Relaxed structures from a DFT study of interstitial H in amorphous In-Ga-Zn oxide (In:Ga:Zn = 2:2:1)

They can include metastable forms and reference structures, such as a clean host or a free molecule. Learned potentials proposed many of the starting structures, and made any amorphous part.

A periodic cell (Ga28HIn28O98Zn14, charge +1), relaxed in r2SCAN:
169
Lattice="12.8371 0 0 0 12.8371 0 0 0 12.8371" pbc="T T T"
O 6.261 1.649 0.05
Ga 7.842 0.725 0.314
O 4.756 11.415 0.303
O 0.274 0.078 0.416
H 8.954 8.413 0.413
O 6.89 9.338 0.378
Ga 11.566 11.904 0.548
O 9.304 1.754 0.587
O 2.576 4.974 0.609
Ga 11.326 8.74 0.625
In 5.643 3.662 0.663
O 6.356 6.168 0.751
Ga 1.371 9.952 0.771
Ga 2.584 3.144 1.09
In 1.08 6.387 1.113
O 9.502 8.832 1.106
O 9.39 5.039 1.216
O 2.07 8.337 1.227
O 12.368 10.208 1.236
In 8.25 10.746 1.23
O 3.276 0.795 1.482
O 12.536 4.649 1.518
O 11.98 7.361 1.635
In 5.641 7.994 1.632
Ga 7.729 5.564 1.846
O 2.208 11.251 1.783
O 10.249 11.954 1.809
Ga 1.449 0.319 1.872
O 7.379 12.57 1.875
Zn 10.976 5.751 2.04
Ga 4.056 11.16 2.024
O 7.147 3.795 2.114
In 9.311 3.007 2.205
O 1.446 2.342 2.353
O 4.205 3.448 2.354
O 11.269 2.369 2.585
Ga 12.803 3.322 2.849
O 4.259 6.727 2.807
O 4.555 9.484 2.758
O 7.534 6.91 3.049
O 7.616 9.735 2.989
In 4.36 1.345 3.171
O 1.253 6.591 3.223
In 2.74 8.181 3.227
Zn 12.395 10.722 3.206
O 0.265 12.76 3.237
In 10.84 0.449 3.34
Ga 4.144 5.017 3.447
In 9.035 8.294 3.451
O 4.763 12.033 3.525
Ga 7.429 0.259 3.65
O 10.88 9.239 3.623
O 8.946 1.344 3.734
O 6.267 1.739 3.835
O 10.45 6.423 3.863
In 12.337 7.689 3.939
O 0.845 9.419 3.878
O 8.753 4.062 4.035
Ga 6.899 3.494 4.109
In 6.071 10.247 4.304
O 5.743 4.88 4.389
O 12.76 4.042 4.54
O 11.336 11.669 4.63
O 2.886 4.566 4.697
Zn 6.58 6.556 4.78
O 3.303 1.167 4.908
Zn 1.248 5.531 4.917
O 7.401 11.769 4.913
Ga 9.753 5.277 5.143
O 5.901 8.251 5.221
O 2.807 8.506 5.288
Ga 10.504 10.124 5.325
In 0.36 0.089 5.378
O 11.254 1.363 5.436
Zn 9.141 2.371 5.479
O 9.086 8.824 5.566
O 0.345 6.98 5.74
Ga 1.318 9.674 5.675
O 1.851 11.527 5.787
In 2.692 2.896 5.883
In 3.913 12.317 5.944
Ga 12.149 3.022 6.01
O 7.134 3.087 5.997
O 8.147 6.018 6.063
Ga 4.388 8.6 6.147
O 0.889 1.95 6.17
O 10.358 3.847 6.156
O 12.03 9.473 6.234
O 4.734 10.443 6.226
O 9.798 11.293 6.748
Ga 10.547 0.238 6.802
O 8.713 0.95 6.806
O 5.836 0.059 6.933
O 10.627 6.536 6.921
Ga 9.049 7.539 6.852
Ga 6.123 1.831 6.967
In 7.712 11.807 7.08
O 4.357 2.408 7.24
O 12.372 12.305 7.367
In 12.409 7.713 7.493
O 2.481 4.202 7.623
In 7.396 4.549 7.556
O 1.42 9.613 7.557
O 12.5 3.863 7.696
O 4.097 8.137 7.911
Zn 11.318 10.52 7.855
O 5.503 5.283 8.033
O 6.773 10.11 8.009
Zn 1.419 11.579 7.967
O 3.37 12.213 8.149
Ga 4.211 4.007 8.239
In 10.787 4.846 8.248
O 10.827 1.353 8.312
O 6.805 2.573 8.547
O 8.616 7.772 8.575
In 4.779 10.533 8.578
Ga 1.134 3.509 8.72
O 8.995 4.054 8.747
Ga 2.412 8.551 8.659
In 8.836 1.738 8.852
O 1.191 7.225 8.876
O 11.571 8.947 9.011
Zn 4.877 6.808 9.132
Ga 11.911 0.192 9.289
In 3.526 1.15 9.326
O 8.248 12.377 9.26
O 1.498 1.815 9.35
Ga 7.435 9.062 9.377
O 10.83 11.51 9.496
O 11.498 6.205 9.722
O 3.204 9.753 9.803
O 0.616 11.895 9.817
O 4.133 3.209 9.898
O 6.26 7.802 10.064
O 1.138 4.582 10.236
In 10.066 7.836 10.22
Ga 0.432 6.311 10.307
O 5.335 0.747 10.458
O 8.79 9.628 10.489
O 5.817 10.59 10.487
Zn 6.766 12.277 10.475
In 6.365 2.598 10.63
In 12.227 10.184 10.697
Ga 9.339 11.403 10.653
O 4.02 6.154 10.773
Zn 2.345 11.173 10.768
O 11.717 1.1 10.928
O 8.383 1.909 10.856
O 2.805 0.152 11.212
In 0.897 1.056 11.389
In 2.958 4.403 11.354
In 6.62 6.437 11.53
O 8.756 6.662 11.493
Zn 10.167 2.07 11.668
O 10.921 3.857 11.712
O 6.483 4.349 11.677
O 11.479 8.412 11.7
O 1.235 6.868 11.848
O 1.189 10.073 11.813
Zn 3.057 7.545 11.891
Zn 9.675 5.152 11.967
O 10.759 11.115 11.984
O 8.088 12.012 12.101
Ga 5.483 9.938 12.166
O 1.321 2.812 12.423
In 4.42 0.608 12.49
O 3.928 2.842 12.57
Zn 12.542 3.735 12.569
O 4.546 8.416 12.613

A periodic cell (Ga28HIn28O98Zn14, charge +1), relaxed in HSE06:
169
Lattice="12.8371 0 0 0 12.8371 0 0 0 12.8371" pbc="T T T"
O 6.258 1.627 0.061
Ga 7.838 0.705 0.333
O 4.74 11.448 0.307
O 0.277 0.081 0.416
H 8.969 8.419 0.398
O 6.817 9.361 0.387
Ga 11.569 11.908 0.545
O 9.272 1.769 0.588
O 2.546 4.967 0.59
Ga 11.323 8.745 0.629
In 5.651 3.604 0.677
O 6.446 6.28 0.726
Ga 1.366 9.954 0.769
Ga 2.585 3.147 1.089
In 1.073 6.395 1.113
O 9.493 8.862 1.086
O 9.402 5.032 1.231
O 12.364 10.21 1.231
In 8.208 10.725 1.222
O 2.038 8.341 1.254
O 3.277 0.795 1.499
O 12.546 4.649 1.529
In 5.513 7.998 1.53
O 11.968 7.363 1.632
Ga 7.745 5.592 1.848
O 2.199 11.255 1.775
O 10.272 11.98 1.81
Ga 1.441 0.324 1.872
O 7.392 12.551 1.885
Ga 4.039 11.165 2.019
O 7.135 3.837 2.102
Zn 10.987 5.746 2.067
In 9.303 3 2.206
O 1.436 2.344 2.336
O 4.202 3.447 2.355
O 11.256 2.378 2.604
O 4.544 9.481 2.734
O 4.238 6.712 2.768
Ga 12.8 3.317 2.852
O 7.651 9.756 3.004
O 7.638 6.858 3.123
In 4.364 1.327 3.176
O 1.244 6.595 3.219
In 2.729 8.17 3.226
Zn 12.39 10.724 3.203
O 0.269 12.77 3.249
In 10.846 0.452 3.34
Ga 4.145 5.011 3.451
In 9.044 8.309 3.467
O 4.758 12.016 3.517
O 10.885 9.225 3.634
Ga 7.433 0.252 3.654
O 8.951 1.325 3.736
O 6.278 1.745 3.78
O 10.487 6.401 3.887
In 12.344 7.693 3.947
O 0.84 9.424 3.889
O 8.738 4.025 4.032
Ga 6.883 3.497 4.106
In 6.066 10.241 4.267
O 5.745 4.896 4.386
O 12.775 4.029 4.542
O 11.332 11.67 4.625
O 2.895 4.561 4.708
Zn 6.597 6.574 4.78
O 3.372 1.181 4.938
Zn 1.243 5.527 4.91
O 7.347 11.774 4.924
Ga 9.732 5.251 5.112
O 5.895 8.275 5.203
O 2.838 8.537 5.26
Ga 10.509 10.126 5.33
In 0.342 0.081 5.386
O 11.249 1.359 5.45
Zn 9.145 2.36 5.478
O 9.105 8.812 5.574
O 0.366 7.003 5.734
Ga 1.354 9.69 5.658
O 1.855 11.547 5.794
In 2.699 2.893 5.891
Ga 12.154 3.016 6.006
O 7.109 3.076 5.994
In 3.917 12.325 5.978
O 0.899 1.943 6.135
O 10.368 3.856 6.135
O 8.175 6.006 6.076
Ga 4.4 8.612 6.156
O 12.014 9.484 6.247
O 4.716 10.452 6.275
O 9.782 11.301 6.739
Ga 10.539 0.235 6.812
O 8.706 0.951 6.815
Ga 9.085 7.524 6.855
O 5.84 0.061 6.962
Ga 6.114 1.832 6.991
O 10.668 6.559 6.97
In 7.705 11.807 7.085
O 4.355 2.411 7.26
O 12.364 12.308 7.364
In 7.398 4.532 7.543
In 12.43 7.741 7.478
O 1.429 9.597 7.527
O 2.478 4.185 7.627
O 12.487 3.83 7.705
O 4.09 8.08 7.889
Zn 11.308 10.519 7.856
O 6.77 10.115 8.034
Zn 1.417 11.569 7.96
O 5.522 5.258 8.056
In 10.798 4.855 8.241
O 3.371 12.236 8.162
O 10.809 1.327 8.329
Ga 4.206 4.007 8.252
O 6.81 2.577 8.556
O 8.633 7.775 8.571
Ga 2.421 8.53 8.623
In 4.778 10.562 8.576
Ga 1.129 3.503 8.726
O 9.009 4.049 8.703
In 8.833 1.738 8.85
O 1.173 7.235 8.875
O 11.594 8.947 9.02
Zn 4.89 6.794 9.15
Ga 11.899 0.172 9.297
In 3.522 1.159 9.344
O 8.247 12.376 9.273
O 1.506 1.816 9.358
Ga 7.445 9.04 9.367
O 10.821 11.493 9.494
O 3.195 9.757 9.749
O 11.487 6.176 9.756
O 0.607 11.874 9.804
O 4.127 3.211 9.907
O 6.294 7.764 10.091
O 1.134 4.576 10.234
In 10.1 7.844 10.199
Ga 0.428 6.301 10.299
O 5.332 0.773 10.473
O 8.785 9.615 10.487
O 5.773 10.627 10.486
Zn 6.762 12.29 10.481
In 6.371 2.608 10.631
O 3.895 6.161 10.702
In 12.225 10.187 10.704
Zn 2.335 11.163 10.75
Ga 9.334 11.389 10.652
O 8.382 1.933 10.841
O 11.727 1.079 10.929
O 2.8 0.147 11.208
In 0.897 1.05 11.385
In 2.948 4.394 11.351
In 6.772 6.409 11.518
O 8.848 6.644 11.483
Zn 10.167 2.059 11.671
O 10.96 3.819 11.735
O 6.437 4.356 11.696
O 11.461 8.441 11.703
Zn 3.011 7.546 11.819
O 1.187 10.075 11.813
O 1.182 6.872 11.857
Zn 9.766 5.148 12.003
O 10.77 11.143 11.97
O 8.086 12.005 12.11
Ga 5.438 9.977 12.154
O 1.345 2.791 12.411
In 4.4 0.62 12.491
O 3.934 2.841 12.581
Zn 12.58 3.731 12.592
O 4.434 8.497 12.583

A periodic cell (Ga28HIn28O98Zn14, charge +1), relaxed in r2SCAN:
169
Lattice="12.8371 0 0 0 12.8371 0 0 0 12.8371" pbc="T T T"
O 7.002 9.604 0.162
O 0.34 0.114 0.376
Ga 7.756 0.644 0.391
O 6.137 1.467 0.41
O 4.672 11.464 0.394
Ga 11.69 11.909 0.5
O 9.176 1.744 0.556
O 2.596 5.029 0.6
In 5.675 3.515 0.679
Ga 11.216 8.711 0.663
In 8.806 10.832 0.734
O 6.635 6.632 0.754
Ga 1.341 9.911 0.801
Ga 2.534 3.21 1.066
In 1.045 6.398 1.065
O 9.323 4.971 1.189
O 2.081 8.311 1.238
O 9.468 8.897 1.227
O 12.348 10.187 1.233
O 12.519 4.643 1.432
O 3.268 0.713 1.545
O 11.957 7.343 1.617
In 5.277 7.945 1.644
Ga 7.722 5.632 1.847
O 2.095 11.238 1.835
O 10.398 12.024 1.768
O 7.566 12.245 1.825
Ga 1.435 0.353 1.887
Zn 10.928 5.724 1.904
H 7.065 9.628 1.928
Ga 3.922 11.202 2.078
In 9.277 2.983 2.174
O 7.063 3.906 2.156
O 1.433 2.361 2.318
O 4.176 3.419 2.359
O 11.247 2.379 2.539
Ga 12.775 3.345 2.786
O 4.154 6.663 2.85
O 7.07 9.195 2.808
O 4.335 9.481 2.79
In 4.394 1.334 3.169
O 1.205 6.528 3.203
Zn 12.393 10.674 3.203
In 10.906 0.459 3.342
O 7.862 6.621 3.343
In 2.612 8.146 3.311
In 9.051 8.288 3.296
O 0.265 12.788 3.255
Ga 4.12 4.946 3.487
Ga 7.489 0.111 3.552
O 4.73 11.997 3.567
O 8.971 1.221 3.685
O 6.358 1.651 3.692
O 10.896 9.198 3.654
O 10.555 6.29 3.811
In 12.298 7.599 3.945
O 0.827 9.368 3.927
Ga 6.867 3.451 4.086
O 8.753 3.886 4.061
In 5.889 10.189 4.32
O 5.704 4.834 4.439
O 12.775 3.986 4.512
O 11.356 11.628 4.636
O 2.865 4.532 4.738
Zn 6.577 6.517 4.797
O 7.431 11.563 4.78
Zn 1.22 5.485 4.922
O 3.425 1.204 4.968
Ga 9.732 5.21 5.051
O 5.839 8.187 5.232
Ga 10.518 10.076 5.33
In 0.36 0.045 5.395
O 11.268 1.326 5.429
Zn 9.137 2.314 5.413
O 2.777 8.429 5.381
O 9.04 8.81 5.456
O 0.363 6.957 5.744
Ga 1.29 9.616 5.743
O 1.847 11.493 5.809
In 2.69 2.877 5.938
O 7.056 3.047 5.97
Ga 12.158 2.986 5.98
In 3.895 12.287 5.971
O 10.364 3.815 6.126
O 8.161 5.949 6.061
O 0.901 1.906 6.179
Ga 4.369 8.544 6.222
O 4.707 10.403 6.206
O 12.047 9.43 6.272
O 8.728 0.908 6.739
Ga 9.077 7.499 6.726
O 5.852 0.061 6.819
Ga 10.551 0.193 6.786
O 10.643 6.513 6.842
O 9.801 11.239 6.756
Ga 6.053 1.834 6.962
In 7.697 11.784 6.969
O 4.312 2.407 7.391
O 12.365 12.27 7.383
In 7.381 4.532 7.512
In 12.407 7.624 7.518
O 2.479 4.246 7.631
O 1.501 9.61 7.618
O 12.502 3.821 7.669
Zn 11.361 10.495 7.861
O 4.218 8.205 8.03
O 6.75 10.153 7.993
Zn 1.451 11.56 7.997
O 5.55 5.346 8.114
In 10.77 4.81 8.165
O 3.41 12.191 8.194
O 10.816 1.304 8.303
Ga 4.196 4.122 8.284
O 6.802 2.574 8.508
O 8.729 7.808 8.467
Ga 1.131 3.531 8.713
O 8.985 4.034 8.711
Ga 2.462 8.477 8.703
In 4.741 10.445 8.652
In 8.83 1.744 8.78
O 1.242 7.156 8.802
O 11.639 8.949 9.029
Ga 7.555 9.05 9.188
O 8.227 12.355 9.159
Ga 11.917 0.174 9.294
In 3.586 1.205 9.328
O 1.562 1.853 9.348
Zn 5.108 6.831 9.406
O 11.604 6.23 9.516
O 10.848 11.476 9.542
O 0.614 11.893 9.82
O 4.201 3.38 9.966
O 3.162 9.64 9.955
In 10.202 7.755 10.165
O 6.389 8.026 10.189
O 1.088 4.556 10.25
Ga 0.486 6.309 10.261
Zn 6.743 12.46 10.373
O 5.359 0.961 10.532
O 8.768 9.596 10.495
O 5.574 10.926 10.53
Ga 9.276 11.417 10.525
In 6.409 2.802 10.571
O 3.706 6.314 10.595
In 12.21 10.18 10.734
O 8.346 1.885 10.77
Zn 2.335 11.187 10.773
O 11.721 1.07 10.938
O 2.808 0.174 11.182
In 0.921 1.138 11.367
In 2.93 4.51 11.361
O 8.973 6.622 11.413
Zn 10.109 2.014 11.639
O 10.687 3.858 11.672
O 11.452 8.469 11.722
O 1.185 6.936 11.819
Zn 3.006 7.749 11.755
Zn 8.992 4.753 11.93
O 1.158 10.134 11.853
O 8.093 12.121 11.948
O 6.928 4.222 11.957
In 7.434 7.797 12.005
O 10.604 11.115 12.078
Ga 5.402 10.139 12.161
O 1.228 2.901 12.419
In 4.363 0.623 12.505
Zn 12.359 3.76 12.455
O 3.896 2.858 12.576
O 4.529 8.569 12.599

A periodic cell (Ga28HIn28O98Zn14, charge +1), relaxed in HSE06:
169
Lattice="12.8371 0 0 0 12.8371 0 0 0 12.8371" pbc="T T T"
O 7.012 9.6 0.158
O 0.343 0.115 0.374
Ga 7.747 0.636 0.402
O 6.122 1.445 0.414
O 4.66 11.462 0.38
Ga 11.699 11.905 0.495
O 9.146 1.757 0.562
O 2.577 5.029 0.588
In 5.677 3.485 0.687
Ga 11.211 8.712 0.665
In 8.818 10.843 0.732
O 6.65 6.657 0.773
Ga 1.332 9.907 0.793
Ga 2.532 3.217 1.063
In 1.034 6.397 1.07
O 9.317 4.968 1.211
O 2.072 8.309 1.232
O 12.346 10.184 1.232
O 9.479 8.932 1.254
O 12.52 4.643 1.446
O 3.267 0.704 1.557
O 11.952 7.342 1.611
In 5.263 7.937 1.642
O 2.093 11.232 1.82
O 10.414 12.04 1.76
O 7.587 12.242 1.831
Ga 1.431 0.349 1.886
Ga 7.718 5.635 1.861
Zn 10.928 5.725 1.922
H 7.073 9.602 1.915
Ga 3.917 11.197 2.065
In 9.274 2.979 2.174
O 7.05 3.916 2.154
O 1.426 2.359 2.295
O 4.174 3.415 2.363
O 11.237 2.384 2.556
Ga 12.775 3.337 2.787
O 4.142 6.656 2.836
O 7.074 9.205 2.808
O 4.333 9.474 2.772
In 4.4 1.318 3.169
O 1.199 6.544 3.2
Zn 12.382 10.666 3.201
In 10.908 0.46 3.34
In 2.61 8.145 3.3
In 9.043 8.315 3.303
O 0.267 12.795 3.262
O 7.897 6.626 3.35
Ga 4.127 4.942 3.49
O 4.738 11.989 3.537
Ga 7.494 0.11 3.555
O 8.978 1.212 3.689
O 6.361 1.651 3.671
O 10.898 9.181 3.669
O 10.58 6.274 3.827
O 0.828 9.37 3.927
In 12.3 7.6 3.957
Ga 6.857 3.447 4.084
O 8.739 3.872 4.052
In 5.878 10.2 4.304
O 5.718 4.851 4.424
O 12.801 3.973 4.508
O 11.348 11.629 4.622
O 2.879 4.526 4.746
Zn 6.597 6.534 4.798
O 7.409 11.57 4.785
Zn 1.226 5.487 4.912
O 3.477 1.21 4.984
Ga 9.713 5.196 5.024
O 5.835 8.201 5.22
Ga 10.522 10.079 5.335
In 0.346 0.039 5.396
O 11.267 1.324 5.439
Zn 9.153 2.31 5.412
O 2.795 8.453 5.355
O 9.054 8.805 5.46
O 0.374 6.97 5.743
Ga 1.315 9.631 5.723
O 1.85 11.512 5.814
In 2.698 2.869 5.933
Ga 12.168 2.983 5.971
O 7.039 3.052 5.971
In 3.901 12.3 6.002
O 0.913 1.898 6.147
O 10.382 3.83 6.098
O 8.188 5.946 6.068
Ga 4.375 8.563 6.217
O 4.707 10.42 6.188
O 12.038 9.442 6.275
O 8.727 0.916 6.748
Ga 9.104 7.498 6.733
O 9.792 11.249 6.748
O 5.863 0.068 6.83
Ga 10.549 0.193 6.797
O 10.675 6.544 6.888
Ga 6.054 1.838 6.974
In 7.694 11.79 6.972
O 4.312 2.396 7.4
O 12.354 12.272 7.373
In 7.384 4.527 7.506
In 12.428 7.659 7.507
O 2.487 4.224 7.623
O 1.493 9.603 7.591
O 12.496 3.793 7.673
Zn 11.35 10.498 7.865
O 4.21 8.207 8.016
O 6.739 10.163 8.002
Zn 1.448 11.556 7.986
In 10.788 4.825 8.148
O 5.555 5.324 8.119
O 3.421 12.203 8.196
O 10.804 1.28 8.322
Ga 4.199 4.105 8.286
O 6.805 2.585 8.513
O 8.728 7.817 8.464
Ga 1.137 3.527 8.707
O 9.007 4.027 8.657
Ga 2.462 8.495 8.687
In 4.745 10.46 8.664
In 8.83 1.751 8.773
O 1.229 7.188 8.816
O 11.633 8.943 9.033
Ga 7.55 9.049 9.185
O 8.222 12.353 9.161
Ga 11.909 0.161 9.307
In 3.58 1.207 9.34
O 1.569 1.858 9.355
Zn 5.103 6.822 9.402
O 11.594 6.205 9.555
O 10.844 11.466 9.552
O 0.603 11.879 9.798
O 3.153 9.686 9.908
O 4.194 3.37 9.967
O 1.116 4.568 10.228
In 10.199 7.743 10.161
O 6.395 8.013 10.183
Ga 0.485 6.307 10.261
Zn 6.74 12.459 10.382
O 5.35 0.961 10.539
O 8.762 9.596 10.485
O 5.586 10.913 10.535
Ga 9.265 11.409 10.519
In 6.409 2.79 10.571
O 3.719 6.292 10.613
In 12.19 10.168 10.734
O 8.345 1.889 10.75
Zn 2.304 11.195 10.77
O 11.731 1.065 10.942
O 2.795 0.185 11.187
In 0.918 1.154 11.369
In 2.93 4.495 11.358
O 8.957 6.635 11.414
Zn 10.098 2.011 11.641
O 10.677 3.846 11.707
O 11.422 8.477 11.723
O 1.171 6.923 11.828
Zn 3.016 7.689 11.798
Zn 8.999 4.771 11.949
O 1.129 10.143 11.851
O 6.903 4.196 11.963
In 7.416 7.796 11.999
O 8.101 12.124 11.956
O 10.605 11.121 12.08
Ga 5.411 10.138 12.169
O 1.225 2.909 12.408
In 4.346 0.622 12.51
Zn 12.353 3.763 12.479
O 3.893 2.856 12.587
O 4.538 8.564 12.603

A periodic cell (Ga28HIn28O98Zn14, charge +1), relaxed in r2SCAN:
169
Lattice="12.8371 0 0 0 12.8371 0 0 0 12.8371" pbc="T T T"
O 6.249 1.556 0.176
O 6.775 9.356 0.311
O 4.632 11.373 0.31
O 0.33 0.06 0.423
Ga 7.847 0.646 0.384
O 9.275 1.743 0.591
O 2.599 4.988 0.585
Ga 11.568 11.964 0.58
In 5.62 3.53 0.722
Ga 11.203 8.791 0.69
O 6.457 6.416 0.768
Ga 1.319 10.017 0.885
Ga 2.567 3.169 1.086
In 1.077 6.394 1.072
In 8.252 10.593 1.133
O 9.399 5.048 1.196
O 2.063 8.372 1.192
O 9.479 8.87 1.26
O 12.344 10.247 1.251
O 3.3 0.742 1.539
O 12.538 4.666 1.487
O 11.991 7.393 1.629
Ga 7.725 5.591 1.796
Ga 1.456 0.342 1.917
In 5.922 8.132 1.895
O 2.174 11.275 1.894
O 10.316 12.022 1.871
O 7.451 12.421 1.899
Zn 10.985 5.779 2.027
O 7.151 3.834 2.102
Ga 4.027 11.191 2.072
In 9.308 3.005 2.2
O 1.453 2.362 2.352
O 4.197 3.45 2.381
O 11.272 2.408 2.587
Ga 12.808 3.353 2.837
O 4.357 6.745 2.848
O 4.503 9.499 2.763
O 7.38 9.539 2.922
O 7.63 6.832 3.123
In 4.382 1.344 3.198
O 1.298 6.589 3.176
In 2.796 8.154 3.186
Zn 12.355 10.749 3.236
O 0.265 12.813 3.282
In 10.88 0.492 3.387
In 9.086 8.328 3.366
Ga 4.184 5.035 3.47
Ga 7.48 0.213 3.644
O 4.791 12.031 3.566
O 8.961 1.338 3.74
O 10.923 9.272 3.691
O 6.321 1.717 3.763
O 10.493 6.421 3.851
In 12.372 7.704 3.893
O 0.858 9.444 3.855
O 8.769 4.029 4.035
Ga 6.918 3.478 4.102
O 5.767 4.854 4.424
In 6.051 10.279 4.362
O 12.783 4.057 4.536
O 2.911 4.584 4.711
O 11.354 11.704 4.706
Zn 6.612 6.537 4.806
O 3.331 1.175 4.936
Zn 1.272 5.549 4.893
O 7.483 11.716 4.909
Ga 9.761 5.273 5.098
O 5.909 8.233 5.225
O 2.815 8.498 5.254
In 0.368 0.094 5.423
Ga 10.514 10.135 5.367
O 11.25 1.388 5.479
Zn 9.154 2.365 5.49
O 9.081 8.838 5.533
Ga 1.346 9.677 5.648
O 0.379 7.013 5.695
O 1.865 11.532 5.804
In 2.701 2.907 5.885
Ga 12.16 3.046 6.009
O 7.139 3.051 5.988
In 3.913 12.321 5.987
O 8.19 6.012 6.067
Ga 4.386 8.597 6.114
O 0.897 1.968 6.176
O 10.369 3.875 6.15
O 4.75 10.441 6.221
O 12.048 9.504 6.272
Ga 10.544 0.245 6.835
O 8.713 0.948 6.826
Ga 9.091 7.55 6.817
O 9.815 11.292 6.803
O 5.858 0.052 6.916
O 10.678 6.572 6.925
Ga 6.119 1.828 6.989
In 7.726 11.793 7.115
O 4.341 2.37 7.281
O 12.412 12.331 7.436
In 7.417 4.534 7.526
In 12.448 7.729 7.457
O 1.467 9.592 7.535
O 2.474 4.192 7.629
O 12.496 3.863 7.706
O 5.498 5.246 7.895
O 4.118 8.18 7.89
Zn 11.371 10.535 7.89
Zn 1.428 11.544 7.997
O 6.788 10.092 8.059
Ga 4.202 4.005 8.248
In 10.785 4.87 8.232
O 3.382 12.171 8.19
O 10.81 1.346 8.352
O 6.791 2.6 8.558
O 8.707 7.782 8.559
Ga 2.415 8.497 8.645
In 4.773 10.458 8.605
Ga 1.13 3.481 8.719
O 9.002 4.063 8.739
O 1.205 7.16 8.819
In 8.817 1.754 8.874
Zn 4.981 6.79 8.955
O 11.709 8.975 9.045
Ga 11.909 0.194 9.325
In 3.549 1.143 9.336
O 8.243 12.398 9.287
O 1.5 1.788 9.354
Ga 7.476 8.982 9.377
O 10.842 11.504 9.522
O 11.487 6.206 9.738
O 3.156 9.677 9.843
O 4.119 3.212 9.905
O 0.626 11.85 9.89
O 6.289 7.734 10.023
O 1.119 4.551 10.24
In 10.186 7.925 10.17
Ga 0.435 6.282 10.267
O 5.354 0.818 10.501
O 3.994 6.085 10.548
O 8.805 9.627 10.483
O 5.688 10.688 10.516
Zn 6.747 12.303 10.49
In 6.331 2.707 10.646
Ga 9.341 11.407 10.659
In 12.273 10.213 10.779
Zn 2.376 11.175 10.776
O 8.337 1.996 10.868
O 11.722 1.107 10.959
O 2.81 0.147 11.211
In 2.951 4.424 11.348
In 0.912 1.07 11.406
O 8.905 6.782 11.528
Zn 10.133 2.066 11.672
O 10.891 3.855 11.672
In 5.708 6.606 11.689
O 6.266 4.438 11.785
O 1.188 6.872 11.813
O 11.486 8.491 11.755
Zn 2.631 8.164 11.934
O 1.345 9.95 11.878
Zn 9.696 5.173 12.023
O 10.771 11.175 12.007
O 8.088 11.995 12.094
Ga 5.365 9.931 12.15
H 8.722 7.383 12.271
O 1.294 2.833 12.432
O 4.472 8.318 12.381
In 4.408 0.584 12.508
Zn 12.511 3.744 12.534
O 3.886 2.782 12.588
